Relaxed structures from a DFT study of Pb on Si's site at the triple Shockley stacking fault (5,3) on (0001) in SiC (P63mc); 4H polytype

They can include metastable forms, forms that only their symmetry keeps from distorting, and reference structures, such as a clean host or a free molecule. Many lattices were held, and may come from another functional. Learned potentials proposed many of the starting structures, and made any amorphous part.

A periodic cell with the fault and a point defect at one site (144 C, 1 Pb and 143 Si atoms), relaxed in r2SCAN:
288
Lattice="9.2277 -5.3276 0 0 10.6552 0 -1.538 -0.8879 30.1988" pbc="T T T"
Si 4.614 -2.664 0.009
Si 7.69 -2.664 0.009
Si 0 0 0.009
Si 3.076 0 0.009
Si 6.152 0 0.009
Si 1.538 2.664 0.009
Si 4.614 2.664 0.009
Si 7.69 2.664 0.009
Si 0 5.328 0.009
Si 3.076 5.328 0.009
Si 6.152 5.328 0.009
Si 1.538 7.991 0.009
C 4.614 -2.664 1.9
C 7.69 -2.664 1.9
C 0 0 1.899
C 3.076 0 1.9
C 6.153 0 1.899
C 1.538 2.664 1.9
C 4.614 2.664 1.899
C 7.69 2.664 1.9
C 0.001 5.328 1.9
C 3.077 5.328 1.899
C 6.152 5.328 1.9
C 1.539 7.992 1.9
Si 6.152 -3.552 2.523
Si 1.538 -0.888 2.522
Si 4.615 -0.888 2.522
Si 7.69 -0.888 2.522
Si 0 1.776 2.522
Si 3.076 1.776 2.522
Si 6.152 1.776 2.522
Si 1.539 4.44 2.522
Si 4.614 4.44 2.522
Si 7.69 4.44 2.522
Si 0.001 7.104 2.522
Si 3.076 7.104 2.523
C 6.152 -3.552 4.407
C 1.538 -0.888 4.406
C 4.615 -0.888 4.406
C 7.69 -0.888 4.407
C 0 1.775 4.406
C 3.076 1.776 4.406
C 6.152 1.775 4.406
C 1.539 4.44 4.406
C 4.614 4.44 4.406
C 7.69 4.439 4.407
C 0 7.103 4.406
C 3.076 7.103 4.407
Si 7.69 -4.44 5.037
Si 3.076 -1.775 5.035
Si 6.152 -1.776 5.037
Si 1.538 0.888 5.036
Si 4.614 0.888 5.036
Si 7.69 0.888 5.037
Si 0.001 3.551 5.035
Si 3.076 3.551 5.036
Si 6.151 3.551 5.035
Si 1.538 6.215 5.037
Si 4.614 6.216 5.037
Si 0 8.879 5.037
C 7.689 -4.441 6.928
C 3.076 -1.774 6.923
C 6.152 -1.777 6.928
C 1.538 0.887 6.926
C 4.614 0.888 6.926
C 7.69 0.887 6.928
C 0.002 3.55 6.923
C 6.149 3.55 6.923
C 3.076 3.551 6.927
C 1.538 6.216 6.928
C 4.614 6.216 6.928
C -0.001 8.879 6.928
Si 1.538 -0.888 7.549
Si 4.614 -0.888 7.549
Si 7.694 -0.891 7.547
Si 0.001 1.775 7.549
Si 6.151 1.775 7.549
Si 1.538 4.439 7.549
Si 4.614 4.439 7.55
Si 7.686 4.437 7.547
Si 3.076 7.108 7.547
Si 6.152 -3.552 7.553
Si 3.076 1.775 7.551
Si 0 7.103 7.553
C 6.152 -3.552 9.44
C 1.537 -0.887 9.435
C 4.615 -0.887 9.435
C 7.699 -0.894 9.428
C 0.001 1.773 9.435
C 3.076 1.775 9.437
C 6.151 1.773 9.435
C 1.54 4.44 9.435
C 4.612 4.44 9.435
C 7.68 4.433 9.428
C 0 7.103 9.44
C 3.076 7.114 9.428
Si -0.013 -0.008 10.048
Si 6.165 -0.008 10.048
Si 3.076 5.342 10.048
Si 4.615 -2.66 10.064
Si 7.694 -2.667 10.064
Si 3.076 0 10.063
Si 1.538 2.663 10.063
Si 4.614 2.663 10.063
Si 7.686 2.66 10.064
Si 0.004 5.325 10.064
Si 6.148 5.325 10.064
Si 1.538 7.995 10.064
C -0.027 -0.016 11.92
C 6.18 -0.016 11.92
C 3.077 5.359 11.92
C 4.617 -2.655 11.953
C 7.697 -2.671 11.953
C 3.076 0.002 11.955
C 1.541 2.662 11.955
C 4.612 2.662 11.955
C 7.684 2.657 11.953
C 0.009 5.325 11.953
C 6.143 5.325 11.953
C 1.536 8 11.953
Si 1.5 0.865 12.54
Si 4.653 0.865 12.54
Si 3.076 3.596 12.54
Si 7.68 -4.447 12.578
Si 3.076 -1.772 12.583
Si 6.164 -1.781 12.578
Si 7.701 0.88 12.578
Si 0.004 3.549 12.583
Si 6.148 3.549 12.584
Si 1.54 6.227 12.578
Si 4.614 6.228 12.578
Si -0.011 8.873 12.578
C 1.324 0.764 14.384
C 4.828 0.764 14.384
C 3.077 3.798 14.384
C 7.652 -4.454 14.471
C 3.077 -1.764 14.475
C 6.183 -1.802 14.471
C 7.729 0.874 14.471
C 0.011 3.546 14.475
C 6.142 3.546 14.475
C 1.532 6.255 14.471
C 4.622 6.255 14.471
C -0.03 8.853 14.471
Si 6.153 -3.552 15.101
Si 1.499 -0.931 15.096
Si 4.654 -0.931 15.096
Si 7.702 -0.894 15.103
Si -0.056 1.762 15.096
Pb 3.076 1.775 15.102
Si 6.209 1.762 15.096
Si 7.679 4.433 15.103
Si 1.522 4.495 15.096
Si 4.631 4.495 15.095
Si 0.001 7.103 15.101
Si 3.077 7.116 15.103
C 6.153 -3.552 16.993
C 1.539 -0.886 16.993
C 4.615 -0.886 16.993
C 7.692 -0.889 16.994
C 0.002 1.775 16.993
C 6.151 1.775 16.993
C 1.541 4.439 16.993
C 4.613 4.439 16.993
C 7.69 4.439 16.994
C 0.001 7.103 16.993
C 3.077 7.105 16.994
C 3.077 1.776 17.256
Si 4.616 -2.664 17.628
Si 7.689 -2.665 17.628
Si 0 0 17.63
Si 6.153 0 17.63
Si 7.692 2.663 17.628
Si 0.001 5.329 17.628
Si 3.077 5.328 17.63
Si 6.153 5.329 17.628
Si 1.538 7.991 17.628
Si 3.077 -0.025 17.683
Si 1.517 2.677 17.683
Si 4.637 2.677 17.683
C 4.615 -2.666 19.523
C 7.688 -2.664 19.523
C 0.003 0.001 19.526
C 6.151 0.001 19.526
C 7.692 2.664 19.523
C 0 5.329 19.523
C 3.077 5.325 19.526
C 6.154 5.329 19.523
C 1.538 7.99 19.523
C 3.076 -0.022 19.562
C 1.519 2.675 19.562
C 4.634 2.675 19.562
Si 6.152 -3.552 20.148
Si 7.69 -0.888 20.148
Si 7.691 4.44 20.148
Si 0.001 7.103 20.148
Si 3.077 7.103 20.149
Si 1.534 -0.895 20.163
Si 4.618 -0.895 20.163
Si -0.008 1.776 20.163
Si 3.076 1.776 20.155
Si 6.161 1.776 20.163
Si 1.534 4.447 20.163
Si 4.619 4.447 20.163
C 6.152 -3.552 22.036
C 1.533 -0.891 22.045
C 4.618 -0.891 22.045
C 7.691 -0.889 22.036
C -0.005 1.773 22.045
C 3.076 1.776 22.042
C 6.156 1.773 22.046
C 1.538 4.445 22.045
C 4.614 4.445 22.045
C 7.688 4.439 22.036
C 0 7.103 22.036
C 3.076 7.105 22.036
Si 7.687 -4.442 22.666
Si 3.076 -1.776 22.666
Si 6.155 -1.777 22.666
Si 1.537 0.887 22.666
Si 4.615 0.887 22.666
Si 7.692 0.886 22.666
Si 0 3.552 22.666
Si 3.076 3.553 22.666
Si 6.152 3.552 22.666
Si 1.538 6.219 22.666
Si 4.613 6.219 22.666
Si -0.003 8.878 22.666
C 7.688 -4.441 24.551
C 3.076 -1.776 24.55
C 6.153 -1.777 24.551
C 1.537 0.888 24.551
C 4.614 0.888 24.551
C 7.691 0.887 24.551
C 0 3.552 24.55
C 3.076 3.552 24.551
C 6.152 3.552 24.55
C 1.538 6.217 24.551
C 4.614 6.217 24.551
C -0.002 8.878 24.551
Si 4.614 -2.663 25.181
Si 7.69 -2.665 25.181
Si -0.001 -0.001 25.18
Si 3.076 0 25.18
Si 6.153 -0.001 25.18
Si 1.538 2.664 25.18
Si 4.614 2.664 25.18
Si 7.689 2.663 25.181
Si 0.001 5.328 25.181
Si 3.076 5.329 25.18
Si 6.151 5.328 25.181
Si 1.537 7.992 25.181
C 4.614 -2.663 27.071
C 7.69 -2.664 27.071
C 0 0 27.071
C 3.076 0 27.071
C 6.152 0 27.071
C 1.538 2.664 27.071
C 4.614 2.664 27.07
C 7.689 2.664 27.071
C 0 5.328 27.071
C 3.076 5.328 27.071
C 6.151 5.328 27.071
C 1.538 7.992 27.071
Si 7.69 -4.44 27.694
Si 3.076 -1.776 27.694
Si 6.152 -1.776 27.694
Si 1.538 0.888 27.693
Si 4.614 0.888 27.693
Si 7.69 0.888 27.694
Si 0 3.552 27.694
Si 3.076 3.552 27.693
Si 6.151 3.552 27.694
Si 1.538 6.216 27.694
Si 4.614 6.216 27.694
Si 0 8.879 27.694
C 7.69 -4.44 29.578
C 3.076 -1.776 29.578
C 6.152 -1.776 29.578
C 1.538 0.888 29.578
C 4.614 0.888 29.578
C 7.69 0.888 29.578
C 0 3.552 29.578
C 3.076 3.552 29.578
C 6.152 3.552 29.578
C 1.538 6.216 29.578
C 4.614 6.216 29.578
C 0 8.879 29.578

A periodic cell with the fault and a point defect at one site (144 C, 1 Pb and 143 Si atoms), relaxed in r2SCAN:
288
Lattice="9.2277 -5.3276 0 0 10.6552 0 -1.538 -0.8879 30.1988" pbc="T T T"
Si 4.615 -2.665 0.013
Si 7.69 -2.665 0.013
Si 0 -0.002 0.013
Si 3.077 -0.001 0.013
Si 6.152 -0.001 0.013
Si 1.539 2.663 0.013
Si 4.615 2.663 0.013
Si 7.69 2.662 0.013
Si 0.001 5.326 0.013
Si 3.077 5.326 0.013
Si 6.152 5.326 0.013
Si 1.539 7.99 0.013
C 4.615 -2.665 1.903
C 7.69 -2.665 1.903
C 0.001 -0.001 1.903
C 3.077 -0.001 1.903
C 6.152 -0.001 1.903
C 1.539 2.663 1.903
C 4.615 2.663 1.903
C 7.69 2.663 1.903
C 0.001 5.327 1.903
C 3.077 5.327 1.903
C 6.152 5.327 1.903
C 1.539 7.99 1.903
Si 6.152 -3.553 2.526
Si 1.539 -0.889 2.526
Si 4.614 -0.889 2.526
Si 7.69 -0.889 2.526
Si 0.001 1.775 2.526
Si 3.076 1.775 2.526
Si 6.152 1.775 2.526
Si 1.539 4.439 2.526
Si 4.614 4.439 2.526
Si 7.69 4.439 2.526
Si 0.001 7.103 2.526
Si 3.076 7.103 2.526
C 6.152 -3.553 4.41
C 1.538 -0.889 4.41
C 4.614 -0.889 4.41
C 7.69 -0.889 4.41
C 0 1.775 4.41
C 3.076 1.775 4.41
C 6.152 1.775 4.41
C 1.538 4.439 4.41
C 4.614 4.439 4.41
C 7.689 4.439 4.41
C 0 7.103 4.41
C 3.076 7.103 4.41
Si 7.69 -4.441 5.039
Si 3.076 -1.777 5.04
Si 6.152 -1.777 5.04
Si 1.538 0.887 5.039
Si 4.614 0.887 5.04
Si 7.689 0.887 5.04
Si 0 3.551 5.04
Si 3.076 3.551 5.04
Si 6.152 3.551 5.04
Si 1.538 6.215 5.04
Si 4.614 6.215 5.04
Si 0 8.879 5.04
C 7.689 -4.441 6.929
C 3.075 -1.777 6.931
C 6.151 -1.777 6.93
C 1.537 0.887 6.929
C 4.613 0.887 6.93
C 7.689 0.887 6.93
C -0.001 3.551 6.931
C 3.075 3.551 6.93
C 6.151 3.551 6.931
C 1.537 6.215 6.93
C 4.613 6.215 6.93
C -0.001 8.879 6.929
Si 6.152 -3.553 7.552
Si 1.537 -0.889 7.553
Si 4.613 -0.889 7.554
Si 7.689 -0.888 7.554
Si -0.001 1.775 7.553
Si 3.074 1.774 7.552
Si 6.151 1.775 7.554
Si 1.537 4.439 7.554
Si 4.613 4.439 7.554
Si 7.689 4.439 7.553
Si -0.001 7.104 7.552
Si 3.075 7.102 7.554
C 6.154 -3.553 9.435
C 1.537 -0.888 9.438
C 4.614 -0.889 9.439
C 7.689 -0.888 9.439
C 0 1.775 9.438
C 3.073 1.774 9.435
C 6.151 1.775 9.439
C 1.537 4.44 9.439
C 4.613 4.439 9.439
C 7.69 4.439 9.438
C -0.001 7.106 9.435
C 3.076 7.103 9.439
Si 4.618 -2.667 10.061
Si 7.69 -2.665 10.063
Si 0 0 10.065
Si 3.075 -0.001 10.063
Si 6.152 0 10.067
Si 1.538 2.663 10.063
Si 4.609 2.661 10.061
Si 7.69 2.664 10.063
Si 0 5.332 10.061
Si 3.076 5.327 10.067
Si 6.152 5.327 10.063
Si 1.537 7.991 10.063
C 4.624 -2.669 11.942
C 7.692 -2.663 11.949
C 3.075 -0.002 11.949
C 1.536 2.664 11.949
C 4.605 2.658 11.943
C 7.688 2.666 11.949
C 0 5.338 11.943
C 6.153 5.326 11.949
C 1.54 7.993 11.949
C 0 0 11.952
C 6.152 0 11.955
C 3.076 5.328 11.955
Si 7.69 -4.44 12.577
Si 3.089 -1.783 12.561
Si 6.156 -1.778 12.578
Si 1.538 0.888 12.577
Si 4.61 0.885 12.578
Si 7.69 0.892 12.578
Si 3.072 3.55 12.578
Si 6.139 3.545 12.561
Si 0.001 3.566 12.562
Si 1.539 6.22 12.578
Si 4.618 6.213 12.578
Si 0 8.88 12.577
C 3.104 -1.791 14.434
C 6.125 3.536 14.434
C 0.001 3.583 14.434
C 7.693 -4.441 14.468
C 6.162 -1.778 14.467
C 1.536 0.887 14.469
C 4.608 0.882 14.467
C 7.689 0.897 14.467
C 3.068 3.549 14.467
C 1.541 6.225 14.467
C 4.621 6.21 14.467
C 0.001 8.883 14.468
Si 6.157 -3.554 15.098
Si 1.576 -0.909 15.054
Si 4.625 -0.895 15.091
Si 7.692 -0.875 15.091
Si 0.001 1.819 15.054
Si 3.072 1.773 15.098
Si 6.142 1.771 15.091
Si 4.605 4.433 15.091
Si 7.653 4.418 15.054
Si 1.538 4.452 15.091
Si 0.001 7.109 15.098
Si 3.088 7.099 15.091
C 1.752 -1.011 16.896
C 0.001 2.022 16.896
C 7.478 4.317 16.896
C 6.166 -3.559 16.99
C 4.654 -0.902 16.983
C 7.684 -0.847 16.984
C 6.121 1.749 16.983
C 3.065 1.769 16.99
C 4.576 4.425 16.983
C 1.546 4.481 16.983
C 0.001 7.118 16.99
C 3.109 7.077 16.983
Si 4.629 -2.671 17.62
Si 7.679 -2.606 17.613
Pb 0.001 0 17.625
Si 3.133 -0.018 17.613
Si 6.153 0 17.619
Si 7.647 2.625 17.613
Si 1.551 2.721 17.613
Si 4.602 2.656 17.619
Si 0.002 5.343 17.62
Si 3.077 5.328 17.619
Si 6.097 5.309 17.613
Si 1.583 7.952 17.613
C 4.619 -2.666 19.516
C 7.697 -2.663 19.516
C 3.076 -0.006 19.515
C 6.154 0 19.518
C 1.534 2.665 19.515
C 4.612 2.661 19.516
C 7.687 2.668 19.515
C 0.002 5.332 19.516
C 3.078 5.327 19.518
C 6.155 5.322 19.515
C 1.543 7.995 19.516
C 0.001 0 19.782
Si 6.157 -3.555 20.141
Si 4.618 -0.892 20.146
Si 7.693 -0.885 20.146
Si 3.073 1.773 20.141
Si 6.149 1.775 20.146
Si 1.538 4.443 20.146
Si 4.613 4.436 20.146
Si 0.001 7.108 20.141
Si 3.081 7.103 20.146
Si 1.562 -0.901 20.205
Si 0.001 1.802 20.205
Si 7.669 4.426 20.205
C 6.155 -3.555 22.032
C 4.617 -0.892 22.035
C 7.692 -0.886 22.036
C 3.074 1.773 22.032
C 6.149 1.774 22.036
C 1.537 4.442 22.035
C 4.612 4.435 22.035
C 0.001 7.106 22.032
C 3.08 7.102 22.035
C 1.557 -0.9 22.077
C 0.001 1.796 22.078
C 7.672 4.428 22.077
Si 7.688 -4.44 22.677
Si 3.089 -1.784 22.681
Si 6.156 -1.778 22.661
Si 1.541 0.888 22.677
Si 4.612 0.884 22.661
Si 7.689 0.89 22.661
Si 3.073 3.55 22.661
Si 6.141 3.544 22.682
Si 0.001 3.564 22.682
Si 1.54 6.217 22.661
Si 4.617 6.212 22.661
Si 0.001 8.875 22.677
C 6.154 -1.778 24.549
C 4.613 0.885 24.549
C 7.69 0.888 24.549
C 3.075 3.55 24.549
C 1.539 6.216 24.548
C 4.616 6.213 24.549
C 7.689 -4.44 24.559
C 3.084 -1.782 24.562
C 1.54 0.887 24.559
C 6.144 3.546 24.562
C 0.001 3.559 24.562
C 0 8.876 24.559
Si 4.619 -2.668 25.186
Si 7.691 -2.663 25.185
Si 0 -0.001 25.186
Si 3.078 -0.003 25.185
Si 6.152 -0.002 25.179
Si 1.538 2.665 25.185
Si 4.609 2.659 25.186
Si 7.688 2.662 25.185
Si 0.001 5.332 25.186
Si 3.076 5.326 25.179
Si 6.15 5.324 25.185
Si 1.541 7.99 25.185
C 4.617 -2.667 27.075
C 7.691 -2.664 27.075
C 0.001 -0.002 27.076
C 3.077 -0.002 27.075
C 6.152 -0.002 27.072
C 1.538 2.663 27.075
C 4.612 2.661 27.075
C 7.689 2.662 27.075
C 0.001 5.329 27.075
C 3.076 5.326 27.072
C 6.152 5.325 27.075
C 1.539 7.99 27.075
Si 7.69 -4.441 27.698
Si 3.078 -1.778 27.697
Si 6.153 -1.777 27.698
Si 1.539 0.887 27.698
Si 4.614 0.886 27.698
Si 7.69 0.887 27.698
Si 6.151 3.549 27.697
Si 0.001 3.552 27.697
Si 3.076 3.55 27.698
Si 1.539 6.215 27.698
Si 4.614 6.213 27.698
Si 0 8.877 27.698
C 7.69 -4.441 29.582
C 3.077 -1.778 29.581
C 6.153 -1.777 29.582
C 1.539 0.887 29.582
C 4.615 0.886 29.582
C 7.69 0.886 29.582
C 0.001 3.551 29.582
C 3.076 3.551 29.582
C 6.152 3.55 29.581
C 1.539 6.214 29.582
C 4.614 6.214 29.582
C 0.001 8.878 29.582

A periodic cell with the fault and a point defect at one site (144 C, 1 Pb and 143 Si atoms), relaxed in r2SCAN:
288
Lattice="9.2277 -5.3276 0 0 10.6552 0 -1.538 -0.8879 30.1988" pbc="T T T"
Si 4.614 -2.664 0.005
Si 7.69 -2.664 0.005
Si 0 0 0.006
Si 3.076 0 0.006
Si 6.152 0 0.005
Si 1.538 2.664 0.006
Si 4.614 2.664 0.005
Si 7.69 2.664 0.005
Si 0.001 5.328 0.005
Si 3.076 5.328 0.005
Si 6.152 5.327 0.005
Si 1.538 7.992 0.005
C 4.615 -2.664 1.895
C 7.69 -2.664 1.896
C 0 0 1.896
C 3.076 0 1.896
C 6.152 0 1.895
C 1.538 2.664 1.896
C 4.614 2.664 1.896
C 7.69 2.664 1.895
C 0.001 5.328 1.895
C 3.076 5.328 1.895
C 6.152 5.327 1.895
C 1.538 7.992 1.896
Si 6.152 -3.553 2.517
Si 1.538 -0.888 2.519
Si 4.615 -0.888 2.518
Si 7.691 -0.888 2.517
Si 0 1.776 2.519
Si 3.076 1.776 2.519
Si 6.152 1.775 2.517
Si 1.538 4.44 2.518
Si 4.614 4.44 2.517
Si 7.69 4.439 2.518
Si 0 7.104 2.517
Si 3.077 7.104 2.517
C 6.151 -3.554 4.401
C 1.537 -0.889 4.403
C 4.615 -0.89 4.403
C 7.691 -0.888 4.401
C 0 1.775 4.403
C 3.075 1.775 4.403
C 6.151 1.773 4.401
C 1.537 4.441 4.403
C 4.612 4.44 4.401
C 7.688 4.438 4.403
C -0.002 7.103 4.401
C 3.077 7.104 4.401
Si 7.689 -4.441 5.032
Si 3.075 -1.777 5.032
Si 6.155 -1.779 5.029
Si 1.537 0.887 5.034
Si 4.613 0.887 5.032
Si 7.689 0.887 5.034
Si 6.147 3.549 5.029
Si 0 3.551 5.032
Si 3.075 3.551 5.032
Si 1.537 6.219 5.029
Si 4.613 6.215 5.034
Si -0.001 8.879 5.032
C 7.689 -4.443 6.922
C 3.077 -1.775 6.922
C 6.16 -1.782 6.916
C 1.537 0.887 6.925
C 4.612 0.885 6.922
C 7.689 0.887 6.927
C 6.141 3.545 6.916
C 0.001 3.552 6.922
C 3.073 3.552 6.922
C 1.537 6.225 6.916
C 4.613 6.215 6.927
C -0.003 8.88 6.922
Si 6.154 -3.555 7.549
Si 1.537 -0.889 7.548
Si 4.626 -0.896 7.533
Si 7.693 -0.89 7.549
Si -0.001 1.775 7.548
Si 3.075 1.775 7.548
Si 6.147 1.772 7.549
Si 4.609 4.437 7.549
Si 7.676 4.431 7.533
Si 1.537 4.453 7.533
Si -0.002 7.107 7.549
Si 3.076 7.107 7.549
C 6.157 -3.559 9.437
C 1.537 -0.886 9.439
C 4.64 -0.905 9.405
C 7.697 -0.891 9.437
C 0.001 1.774 9.439
C 3.073 1.774 9.439
C 6.145 1.769 9.437
C 4.604 4.437 9.437
C 7.662 4.423 9.405
C 1.537 4.47 9.405
C -0.003 7.111 9.437
C 3.077 7.111 9.437
Si -0.039 -0.023 10.026
Si 3.113 -0.023 10.025
Si 1.537 2.707 10.025
Si 4.624 -2.67 10.063
Si 7.693 -2.667 10.068
Si 6.161 -0.008 10.063
Si 4.609 2.661 10.068
Si 7.678 2.658 10.063
Si 0 5.339 10.063
Si 3.074 5.339 10.063
Si 6.141 5.32 10.063
Si 1.537 7.995 10.068
C -0.213 -0.123 11.869
C 3.288 -0.124 11.869
C 1.538 2.909 11.869
C 4.643 -2.69 11.956
C 7.699 -2.67 11.959
C 6.189 -0.014 11.956
C 7.659 2.637 11.956
C 4.603 2.657 11.959
C 6.113 5.314 11.956
C -0.008 5.366 11.956
C 3.083 5.366 11.956
C 1.537 8.002 11.959
Si 7.633 -4.453 12.581
Si 3.114 -1.819 12.581
Si 6.162 -1.783 12.588
Pb 1.538 0.887 12.592
Si 4.67 0.875 12.581
Si 7.689 0.887 12.587
Si 6.14 3.545 12.588
Si -0.018 3.606 12.581
Si 3.092 3.606 12.581
Si 1.537 6.228 12.588
Si 4.613 6.215 12.587
Si -0.04 8.837 12.581
C 7.691 -4.44 14.479
C 3.075 -1.775 14.479
C 6.152 -1.777 14.479
C 4.612 0.887 14.479
C 7.69 0.888 14.481
C 0.001 3.55 14.479
C 3.075 3.55 14.479
C 6.151 3.551 14.479
C 1.538 6.216 14.479
C 4.614 6.215 14.481
C 0.001 8.881 14.479
C 1.538 0.888 14.747
Si 6.151 -3.551 15.11
Si 4.614 -0.889 15.109
Si 7.688 -0.888 15.11
Si 6.153 1.776 15.11
Si 1.538 4.44 15.109
Si 4.615 4.44 15.11
Si 7.689 4.439 15.109
Si 0 7.102 15.11
Si 3.075 7.102 15.11
Si 1.538 -0.913 15.166
Si -0.022 1.788 15.166
Si 3.098 1.788 15.166
C 6.151 -3.549 16.999
C 1.539 -0.91 17.04
C 4.613 -0.887 16.998
C 7.688 -0.888 16.999
C -0.018 1.787 17.039
C 3.096 1.787 17.039
C 6.154 1.778 16.999
C 1.538 4.439 16.998
C 4.617 4.44 16.999
C 7.691 4.44 16.998
C 0.002 7.101 16.999
C 3.075 7.101 16.999
Si 4.612 -2.664 17.631
Si -0.002 -0.002 17.644
Si 3.079 -0.001 17.644
Si 6.151 0.002 17.63
Si 1.539 2.667 17.644
Si 7.693 2.663 17.631
Si -0.001 5.326 17.631
Si 3.078 5.326 17.631
Si 6.153 5.33 17.631
Si 7.679 -2.657 17.65
Si 4.626 2.67 17.65
Si 1.538 7.978 17.65
C 4.613 -2.664 19.524
C 7.683 -2.66 19.536
C 0 -0.001 19.533
C 3.078 0 19.533
C 6.152 0.002 19.524
C 1.539 2.665 19.533
C 4.622 2.668 19.536
C 7.692 2.664 19.524
C 0 5.326 19.524
C 3.078 5.326 19.524
C 6.153 5.329 19.524
C 1.539 7.984 19.537
Si 6.149 -3.551 20.153
Si 1.539 -0.891 20.153
Si 4.615 -0.888 20.151
Si 7.688 -0.885 20.153
Si -0.002 1.777 20.153
Si 3.079 1.777 20.153
Si 6.156 1.777 20.153
Si 1.539 4.441 20.151
Si 4.617 4.442 20.153
Si 7.69 4.439 20.151
Si -0.001 7.101 20.153
Si 3.077 7.101 20.153
C 6.15 -3.552 22.038
C 1.538 -0.889 22.037
C 4.615 -0.889 22.036
C 7.69 -0.886 22.038
C 0 1.776 22.037
C 3.077 1.776 22.037
C 6.154 1.775 22.038
C 1.538 4.441 22.036
C 4.614 4.441 22.038
C 7.689 4.439 22.036
C -0.001 7.102 22.038
C 3.077 7.102 22.038
Si 7.689 -4.44 22.661
Si 3.077 -1.776 22.662
Si 6.152 -1.776 22.662
Si 1.538 0.888 22.661
Si 4.615 0.888 22.662
Si 7.69 0.888 22.664
Si 0 3.552 22.661
Si 3.076 3.552 22.662
Si 6.152 3.552 22.662
Si 1.538 6.216 22.662
Si 4.614 6.216 22.664
Si 0 8.879 22.661
C 7.69 -4.44 24.546
C 3.076 -1.776 24.546
C 6.152 -1.776 24.547
C 1.538 0.888 24.546
C 4.614 0.888 24.546
C 7.69 0.888 24.548
C 0 3.552 24.546
C 3.076 3.552 24.546
C 6.152 3.552 24.547
C 1.538 6.216 24.547
C 4.614 6.216 24.548
C 0 8.879 24.546
Si 4.614 -2.664 25.177
Si 7.69 -2.664 25.176
Si 0 0 25.176
Si 3.076 0 25.176
Si 6.152 0 25.177
Si 1.538 2.664 25.176
Si 4.614 2.664 25.176
Si 7.69 2.664 25.177
Si 0.001 5.328 25.177
Si 3.076 5.328 25.177
Si 6.152 5.328 25.177
Si 1.538 7.992 25.176
C 4.614 -2.664 27.067
C 7.69 -2.664 27.067
C 0.001 0 27.066
C 3.076 0 27.066
C 6.152 0 27.067
C 1.538 2.664 27.066
C 4.614 2.664 27.067
C 7.69 2.664 27.067
C 0 5.327 27.067
C 3.076 5.328 27.067
C 6.152 5.328 27.067
C 1.538 7.991 27.067
Si 7.69 -4.44 27.69
Si 3.076 -1.776 27.69
Si 6.152 -1.776 27.69
Si 1.538 0.888 27.69
Si 4.614 0.888 27.69
Si 7.69 0.888 27.69
Si 0 3.551 27.69
Si 3.076 3.552 27.69
Si 6.152 3.552 27.69
Si 1.538 6.216 27.69
Si 4.614 6.216 27.69
Si 0.001 8.88 27.69
C 7.69 -4.44 29.574
C 3.076 -1.776 29.574
C 6.152 -1.776 29.574
C 1.538 0.888 29.574
C 4.614 0.888 29.574
C 7.69 0.888 29.574
C 0 3.552 29.574
C 3.076 3.552 29.574
C 6.152 3.552 29.574
C 1.538 6.216 29.574
C 4.614 6.215 29.574
C 0 8.879 29.574
